Relaxed structures from a DFT study of an O vacancy near the interface of orthorhombic Hf0.5Zr0.5O2(100) on amorphous SiO2

They can include metastable forms and reference structures, such as a clean host or a free molecule. Learned potentials proposed many of the starting structures, and made any amorphous part.

A periodic cell (Hf50O347Si74Zr50, charge -2), relaxed in HSE06:
521
Lattice="11.3553 11.343 0 -11.2586 11.343 0 0 0 25.8547" pbc="T T T"
O -1.621 7.946 0.022
O -0.1 10.218 0.048
O -1.557 19.302 0.023
O 2.888 5.976 0.144
O -0.057 21.562 0.066
O 4.975 7.614 0.207
O -4.517 12.393 0.177
O 6.768 12.381 0.224
O 2.944 17.314 0.162
O 0.356 6.758 0.301
O -6.341 7.608 0.253
O -4.033 8.83 0.264
O 7.279 8.838 0.256
O -1.94 13.218 0.297
O 9.341 13.205 0.3
O 0.412 18.105 0.324
O -8.859 10.9 0.391
O 2.454 10.886 0.4
O 4.913 15.411 0.443
O -6.345 15.472 0.399
Zr -2.214 4.099 0.983
Hf 1.091 4.96 0.991
Hf 3.57 9.252 1.044
Zr -8.866 13.149 0.981
Zr 2.457 13.161 0.99
Zr -2.127 15.449 0.98
Hf 1.152 16.294 0.99
Hf -7.743 9.277 1.084
Zr -0.02 8.562 1.209
Zr 0.036 19.906 1.229
Zr 4.642 5.829 1.306
Zr -4.477 10.677 1.291
Zr 6.804 10.667 1.343
Zr 4.691 17.125 1.328
Hf -3.09 7.364 1.411
Hf -5.352 14.116 1.369
Hf 5.916 14.067 1.442
Hf -3.03 18.724 1.401
Hf -0.789 11.932 1.46
Hf 10.487 11.925 1.461
O -2.533 10.752 1.75
O -0.407 3.671 1.849
O 1.864 8.408 1.846
O 8.779 10.738 1.778
O 4.244 12.913 1.85
O -7.03 12.958 1.789
O -4.72 6.164 1.872
O -0.34 15.048 1.877
O -4.673 17.55 1.886
O 1.912 19.789 1.895
O 5.26 10.029 2.387
O -5.997 10.086 2.413
O -3.575 14.655 2.436
O 2.064 14.739 2.444
O 0.914 1.063 2.467
O 1.997 3.365 2.462
O 0.984 12.418 2.472
O 7.716 14.633 2.461
O 3.154 5.536 2.623
O -2.429 5.586 2.6
O 4.158 7.83 2.609
O -1.419 7.908 2.565
O -2.378 16.94 2.59
O -1.367 19.254 2.57
O -7.155 7.911 2.68
O -0.303 10.204 2.668
O -4.8 12.369 2.745
O 3.23 16.915 2.674
O -0.238 21.551 2.708
O 6.488 12.319 2.811
O 0.679 6.107 2.91
O -3.841 8.673 2.947
O 7.481 8.708 2.935
O 0.749 17.5 2.935
O -8.297 10.743 3.036
O -5.977 15.392 2.993
O 5.324 15.396 3.017
O -1.531 1.608 3.123
O 2.967 10.625 3.108
O -1.46 12.947 3.122
Zr 0.233 2.831 3.631
Zr 2.417 7.29 3.59
Zr -6.668 11.848 3.625
Zr 2.474 18.656 3.637
Zr -4.264 5.101 3.671
Zr -2.065 9.682 3.722
Zr 9.261 9.679 3.743
Zr 0.35 14.164 3.667
Zr -4.199 16.441 3.658
Zr 4.514 11.773 3.764
Hf 5.65 8.534 3.92
Hf 3.42 4.062 4.024
Hf -1.003 6.305 4.039
Hf -5.657 8.592 3.978
Hf 1.209 10.789 4.016
Hf -10.055 10.866 3.997
Hf -3.305 13.141 4.023
Hf 7.966 13.124 4.047
Hf -0.948 17.617 4.032
Hf 3.441 15.417 4.085
O 1.154 8.702 4.412
O -0.961 4.24 4.529
O 5.823 6.505 4.478
O -5.459 6.551 4.475
O -3.258 11.093 4.504
O -7.746 13.331 4.474
O 3.545 13.376 4.501
O -0.934 15.571 4.518
O 1.313 20.13 4.515
O 8.121 11.088 4.562
O 0.509 1.268 5.032
O 5.147 10.22 4.997
O -6.244 10.349 5.035
O 0.652 12.555 5.043
O 2.752 5.797 5.101
O -1.739 8.087 5.056
O -3.964 14.889 5.053
O 7.351 14.89 5.071
O 2.816 17.177 5.145
O -1.672 19.416 5.056
O 1.677 3.538 5.24
O -2.833 5.82 5.227
O 3.9 8.066 5.181
O -0.71 10.398 5.219
O 1.682 14.923 5.204
O -2.792 17.159 5.223
O -7.345 8.087 5.284
O -5.067 12.641 5.349
O -0.534 21.701 5.291
O 6.243 12.611 5.418
O 7.004 8.786 5.638
O 0.184 6.519 5.717
O -4.328 8.835 5.667
O -8.823 11.098 5.716
O -2.058 13.366 5.737
O -6.576 15.609 5.71
O 4.783 15.655 5.709
O 0.244 17.864 5.718
O 9.235 13.376 5.763
Zr 0.128 8.714 6.246
Zr -2.193 4.082 6.297
Zr 4.554 6.377 6.271
Zr 6.838 10.836 6.303
Zr -4.446 10.894 6.286
Zr 2.497 12.709 6.273
Zr -8.956 13.142 6.292
Zr -2.151 15.416 6.296
Zr 4.638 17.699 6.298
Zr 0.132 19.945 6.281
Hf 3.542 9.757 6.451
Hf -3.151 7.447 6.587
Hf -7.65 9.692 6.622
Hf -0.849 11.987 6.602
Hf 10.407 11.971 6.612
Hf -3.136 18.76 6.589
Hf 1.354 5.146 6.651
Hf -5.41 14.234 6.66
Hf 5.913 14.255 6.688
Hf 1.424 16.425 6.666
O -4.862 6.287 7.122
O 1.956 8.452 7.084
O -4.846 17.592 7.106
O 1.974 19.949 7.145
O -0.361 3.986 7.174
O -2.636 10.877 7.178
O 8.669 10.867 7.193
O -7.131 13.108 7.195
O -0.353 15.372 7.189
O 4.189 13.314 7.311
O 0.818 1.138 7.591
O -1.392 7.999 7.642
O 5.341 10.291 7.643
O 0.836 12.57 7.641
O -1.384 19.321 7.643
O 3.152 5.661 7.679
O -5.9 10.259 7.658
O -3.646 14.8 7.71
O 7.691 14.807 7.737
O 3.209 17.035 7.691
O -2.514 5.72 7.837
O 4.282 8.007 7.822
O -0.289 10.259 7.817
O -0.233 21.568 7.84
O 1.985 3.398 7.944
O -7.038 8.013 7.889
O -2.498 17.053 7.855
O -4.746 12.529 7.992
O 6.572 12.535 8.022
O 2.984 11.07 8.098
O 1.945 14.902 8.091
O 0.766 6.262 8.347
O -3.781 8.605 8.321
O 7.5 8.635 8.292
O 0.8 17.686 8.324
O -1.53 1.777 8.433
O -8.236 10.857 8.375
O -1.514 13.14 8.412
O -6.016 15.32 8.423
O 5.333 15.408 8.442
Zr 2.51 7.456 8.835
Zr 0.174 2.904 8.948
Zr -4.352 5.27 8.911
Zr -2.09 9.771 8.867
Zr 9.216 9.764 8.881
Zr 4.789 12.036 8.92
Zr -4.329 16.589 8.903
Zr 2.542 18.785 8.874
Zr -6.516 12.007 8.963
Zr 0.211 14.264 8.963
Hf -10.087 10.84 9.142
Hf 1.201 10.915 9.1
Hf -1.084 6.461 9.161
Hf 5.673 8.755 9.238
Hf -1.044 17.789 9.174
Hf 3.421 4.063 9.336
Hf -5.597 8.737 9.291
Hf -3.327 13.3 9.34
Hf 3.487 15.401 9.338
Hf 7.986 13.31 9.359
O 1.247 8.844 9.599
O -5.584 6.66 9.704
O 5.706 6.654 9.668
O 1.277 20.142 9.67
O -0.981 4.388 9.832
O -0.935 15.754 9.853
O -3.005 11.315 9.981
O 8.319 11.317 9.992
O -7.711 13.341 10.004
O 3.596 13.348 10.018
O 0.658 1.239 10.095
O 0.657 12.602 10.139
O 2.743 5.854 10.24
O -1.692 8.198 10.224
O -6.128 10.5 10.249
O 5.121 10.51 10.227
O -1.655 19.529 10.226
O -0.583 10.424 10.334
O 2.788 17.193 10.258
O -2.87 6.016 10.402
O -3.952 15.083 10.409
O 7.364 15.092 10.422
O -2.852 17.354 10.4
O -0.539 21.75 10.37
O 3.896 8.24 10.511
O 1.611 3.571 10.629
O -7.408 8.234 10.57
O -5.061 12.831 10.643
O 6.255 12.837 10.643
O 1.668 14.904 10.718
O -4.267 9.001 10.945
O 7.016 9.009 10.913
O 0.038 6.609 10.987
O 2.308 10.902 11.031
O -6.586 15.689 11.041
O 0.069 17.938 11.013
O -9.026 10.875 11.124
O -2.091 13.602 11.139
O 4.724 15.691 11.072
O -2.137 2.253 11.151
Zr 4.462 6.446 11.414
Zr 0.146 8.717 11.394
Zr 4.514 17.778 11.45
Zr 0.179 20.039 11.442
Zr -2.255 4.318 11.488
Zr -9.079 12.92 11.505
Zr 2.221 12.947 11.514
Zr -2.218 15.665 11.492
Hf -1.264 11.803 11.646
Zr -4.553 11.006 11.681
Zr 6.732 11.003 11.663
Hf 10.011 11.782 11.662
Hf 1.239 5.303 11.826
Hf -3.057 7.601 11.825
Hf -3.036 18.949 11.809
Hf 1.28 16.638 11.861
O 6.387 6.424 12.138
Hf -5.353 14.426 12.094
Hf 5.956 14.429 12.11
O -4.907 6.425 12.158
O 1.833 8.308 12.248
Hf 3.369 9.563 12.242
Hf -7.953 9.533 12.311
O 1.858 19.632 12.312
O -0.438 4.034 12.516
O -0.41 15.376 12.545
O 0.265 1.518 12.588
O -2.838 11.176 12.593
O 8.433 11.167 12.602
O 0.311 12.863 12.624
O 3.012 5.853 12.808
O 3.05 17.204 12.837
O -1.392 8.222 12.859
O -0.328 10.368 12.914
O -1.378 19.57 12.874
O -2.516 5.847 12.993
O -7.798 12.375 12.975
O 3.491 12.356 12.975
O -2.486 17.202 12.987
O -0.313 21.72 12.952
O 4.616 7.791 13.14
O -6.143 10.435 13.082
O 5.165 10.434 13.064
O -5.178 12.653 13.142
O 6.112 12.652 13.14
O -6.677 7.778 13.192
O -3.818 15.206 13.225
O 7.5 15.198 13.236
O 1.889 3.306 13.269
O 1.922 14.654 13.324
Si 0.278 2.9 13.396
Si 0.312 14.247 13.431
Si 6.102 7.294 13.541
O -3.999 8.335 13.527
O 7.281 8.343 13.506
Si -5.182 7.289 13.566
O -6.731 14.795 13.568
O 4.569 14.787 13.585
O 0.81 5.899 13.75
Si -6.473 11.89 13.776
Si 4.823 11.881 13.772
O 0.85 17.227 13.789
Si -0.948 9.315 13.991
Si -0.938 20.659 14.014
Si -3.487 5.2 14.139
O 2.729 9.902 14.13
Si -3.459 16.554 14.129
O -8.597 9.897 14.189
Si 2.286 6.163 14.293
Si 2.325 17.506 14.327
Si 3.16 3.543 14.371
Si 3.209 14.891 14.402
O -4.801 6.077 14.618
O -4.779 17.429 14.599
O 0.33 8.768 14.797
O 0.34 20.114 14.824
O -0.275 2.692 14.853
O -0.259 14.035 14.882
Si 1.905 8.971 15.133
O -2.071 9.616 15.123
O 9.187 9.617 15.133
O 2.891 4.926 15.153
O 2.553 7.481 15.162
O 2.954 16.278 15.183
O 2.566 18.824 15.206
Si 1.913 20.312 15.18
O -6.509 12.043 15.407
O 4.795 12.029 15.404
O -2.613 5.01 15.487
O -8.402 13.736 15.478
O 2.919 13.743 15.512
O -2.589 16.369 15.479
O -10.91 11.652 15.985
O 0.406 11.657 15.993
Si -0.243 1.788 16.186
Si -0.219 13.12 16.206
Si -7.169 13.196 16.363
Si 4.161 13.187 16.371
O -1.771 7.364 16.456
O -6.209 14.509 16.54
O -1.748 18.716 16.466
Si -2.058 8.956 16.616
O -1.765 12.912 16.631
O 9.565 12.948 16.611
O 5.141 14.485 16.55
Si -2.057 20.304 16.626
Si -1.894 5.78 16.725
O 1.825 9.582 16.656
Si -1.87 17.13 16.723
O 1.817 20.92 16.706
O -0.499 5.026 17.055
Si 0.585 10.499 17.136
O -0.48 16.366 17.06
Si 0.577 21.856 17.153
O 0.556 2.654 17.291
O 0.566 13.987 17.322
O -3.777 14.421 17.337
O -3.479 9.158 17.429
O 7.777 9.157 17.433
O -0.813 9.681 17.381
O 7.563 14.408 17.382
O -0.826 21.046 17.394
Si -5.238 14.931 17.757
Si 6.097 14.916 17.776
O 3.733 12.747 17.879
O -7.599 12.758 17.872
Si -2.577 13.519 17.882
Si 8.781 13.515 17.895
Si -0.199 3.825 18.112
O -2.673 5.571 18.11
Si -0.196 15.167 18.125
O -2.654 16.924 18.104
O -5.187 16.506 18.152
O 6.147 16.494 18.162
O 0.915 11.303 18.507
O -10.5 11.355 18.514
O -1.533 3.106 18.722
O -3.203 12.306 18.729
O 8.207 12.276 18.736
O -1.542 14.454 18.715
Si -4.196 8.914 18.893
Si 7.065 8.916 18.898
Si -3.964 5.806 19.011
Si -3.944 17.156 19.005
O -5.722 14.099 19.052
O 5.606 14.087 19.07
O -5.809 9.054 19.191
O 5.452 9.053 19.191
O 0.703 4.336 19.321
O -3.972 7.378 19.293
O 7.3 7.383 19.299
Si -7.026 13.195 19.343
O 0.698 15.674 19.342
Si 4.3 13.182 19.35
O 1.303 6.892 19.7
O 1.366 18.217 19.695
O -3.482 9.949 19.907
O 7.773 9.953 19.913
Si 0.338 10.934 19.971
O -1.214 11.256 20.042
Si -2.79 11.401 19.996
Si 8.517 11.375 20.033
O 0.677 20.694 20.02
Si 0.377 22.26 19.995
O 0.556 9.356 20.075
O -6.575 11.874 20.131
O 4.747 11.86 20.134
O 10.078 11.146 20.192
O -3.846 5.057 20.429
Si 1.184 5.427 20.378
O -8.18 8.685 20.433
O 3.084 8.717 20.447
O -7.976 13.997 20.399
O 3.348 13.984 20.403
O -3.812 16.396 20.414
Si 1.22 16.759 20.384
Si 1.548 8.224 20.591
Si -6.576 8.781 20.619
Si 4.692 8.784 20.623
Si 1.634 19.552 20.572
O 2.647 5.085 20.934
O 2.681 16.401 20.931
O -10.245 11.733 21.161
O 1.032 11.747 21.162
O -3.226 12.178 21.317
O 8.045 12.19 21.317
O -6.177 15.658 21.26
O 5.128 15.68 21.252
O -6.063 7.443 21.371
O 5.209 7.438 21.359
Si 3.561 3.882 21.457
Si 3.616 15.217 21.457
O 0.194 5.506 21.658
O -6.214 9.942 21.691
O 5.072 9.933 21.703
Si -6.567 11.505 21.713
Si 4.729 11.498 21.717
Si -4.666 15.938 21.703
Si 6.639 15.942 21.71
O 0.245 16.864 21.673
O 1.038 7.93 22.101
O 1.109 19.284 22.084
O -3.995 14.581 22.242
O 7.291 14.58 22.255
O -7.985 11.742 22.389
O 3.304 11.745 22.37
Si -3.997 12.989 22.444
O -5.5 12.408 22.52
O 5.781 12.406 22.535
Si 7.282 12.989 22.46
Si -9.559 11.958 22.593
Si 1.735 11.967 22.587
O -4.78 5.752 22.845
Si 0.453 6.598 22.839
O -4.73 17.101 22.827
Si 0.518 17.964 22.842
Si -5.812 7.004 22.915
Si 5.488 7.004 22.9
O 3.335 3.637 23.044
O 3.399 14.973 23.045
O 1.381 2.09 23.172
O 1.428 13.443 23.17
O 4.116 6.636 23.644
O -0.902 6.72 23.696
O 6.192 8.203 23.748
O -10.066 10.883 23.701
O 1.243 10.89 23.699
O 4.167 17.995 23.661
O -0.835 18.092 23.703
O 1.639 6.195 23.835
O -5.118 8.199 23.774
O -3.173 12.736 23.811
O 8.089 12.726 23.834
O 1.697 17.566 23.848
Si 2.482 2.817 24.163
Si 2.536 14.159 24.162
Si 2.852 6.911 24.657
Si 2.909 18.265 24.684
O -7.972 13.048 24.987
O 3.333 13.042 24.987
O 2.705 8.443 25.129
O 2.753 19.792 25.174
Si -1.113 6.406 25.294
Si -5.419 8.645 25.283
Si 5.904 8.663 25.257
Si -10.171 11.064 25.291
Si 1.15 11.064 25.291
Si -3.322 13.237 25.316
Si 7.945 13.228 25.34
Si -1.046 17.763 25.297
O 1.854 3.549 25.518
O 1.906 14.901 25.507
O -0.631 4.772 25.566
O 5.22 10.078 25.636
O -0.561 16.122 25.555
O -6.093 10.07 25.654
O -3.806 14.736 25.665
O 7.467 14.727 25.692
O 0.575 1.185 25.799
O -2.669 5.866 25.834
O 0.639 12.527 25.803
O -2.598 17.218 25.838
